Relaxed structures from a DFT study of the aqueous oxidation of the Ge-Sn bond of Ge(OH)3-SnH3 (a cluster model of GeSn) by HO2⁻; 3 further explicit waters, multistep oxidation

They can include metastable forms and fragments. Learned potentials proposed many of the starting structures.

The reactants' complex (1 Ge, 13 H, 8 O and 1 Sn atoms, charge -1, singlet), relaxed in B3LYP-D4 in a continuum of water:
23
pbc="F F F"
O -0.366 0.744 -0.242
Ge -0.357 -0.817 0.549
O -0.717 -2.092 -0.706
O 1.422 -1.085 0.96
Sn -1.939 -1.164 2.607
O 0.679 -0.784 -2.834
O 0.014 0.5 -2.786
O 2.822 -0.25 -1.278
O 1.845 2.187 -0.328
O -2.372 2.27 0.593
H 1.538 -0.609 -2.348
H -0.28 -1.819 -1.543
H 1.567 -1.937 1.403
H -3.443 -0.419 2.264
H -2.17 -2.835 2.899
H -1.234 -0.428 3.982
H -0.192 0.609 -1.785
H 2.449 -0.691 -0.479
H 2.645 0.698 -1.079
H 1.661 2.894 -0.964
H 0.984 1.671 -0.255
H -2.939 1.668 1.098
H -1.618 1.688 0.273

The products' complex (1 Ge, 13 H, 8 O and 1 Sn atoms, charge -1, singlet), relaxed in B3LYP-D4 in a continuum of water:
23
pbc="F F F"
O 1.434 -0.325 0.695
Ge 0.846 1.24 0.265
O 2.141 2.474 0.014
O -0.103 2.074 1.537
Sn 0.283 0.749 -3.106
O -0.204 1.223 -1.183
O -2.122 -0.627 -0.383
O -1.914 0.101 2.313
O 0.102 -2.325 -0.392
O 0.431 -1.243 2.952
H -1.46 -1.357 -0.392
H 2.838 2.145 -0.575
H -0.804 1.465 1.877
H 0.817 -0.871 -3.066
H 1.497 1.863 -3.551
H -1.21 0.976 -3.894
H -1.161 -0.462 2.615
H -2.073 -0.191 1.384
H 0.39 -2.205 2.847
H -1.584 0.128 -0.72
H 0.361 -2.372 -1.324
H 0.641 -1.559 -0.014
H 0.853 -0.902 2.1

An intermediate (1 Ge, 13 H, 8 O and 1 Sn atoms, charge -1, singlet), relaxed in B3LYP-D4 in a continuum of water:
23
pbc="F F F"
O 0.299 2.918 -0.645
Ge 0.766 1.512 0.422
O 1.621 0.202 -0.564
O 2.371 2.444 0.833
Sn -0.018 0.941 2.879
O -1.519 0.908 -1.406
O -1.012 0.647 -0.062
O -0.574 -3.218 -1.69
O 0.222 -0.737 -2.681
O -1.554 -1.902 0.472
H -0.476 2.634 -1.163
H 2.567 0.413 -0.616
H 2.79 2.055 1.615
H -0.352 -0.734 3.064
H 1.218 1.354 4.003
H -1.432 1.816 3.306
H -1.334 -0.942 0.286
H -1.329 -3.615 -2.151
H -0.046 -1.648 -2.421
H 0.844 -0.449 -1.966
H -0.968 0.296 -1.967
H -0.957 -2.81 -0.87
H -1.126 -2.087 1.321

An intermediate (1 Ge, 13 H, 8 O and 1 Sn atoms, charge -1, singlet), relaxed in B3LYP-D4 in a continuum of water:
23
pbc="F F F"
O 2.39 -2.038 -0.46
Ge 2.414 -0.302 0.37
O 0.809 -0.611 1.462
O 1.359 0.498 -0.974
Sn -2.649 0.987 -0.777
O -1.232 -0.517 -0.965
O -1.342 -1.388 0.195
O 0.652 3.01 -0.35
O 0.178 1.987 2.252
O 0.148 -3.513 -0.923
H 0.285 2.442 1.388
H 1.023 -1.148 2.241
H 0.462 0.09 -1.025
H -4.12 0.198 -1.124
H -2.495 1.517 0.83
H -2.101 2.061 -1.979
H 0.369 1.044 2.033
H 3.142 -2.56 -0.14
H -0.166 3.18 -0.842
H 0.93 2.09 -0.628
H -0.533 -1.107 0.741
H -0.518 -2.899 -0.551
H 0.995 -3.021 -0.773
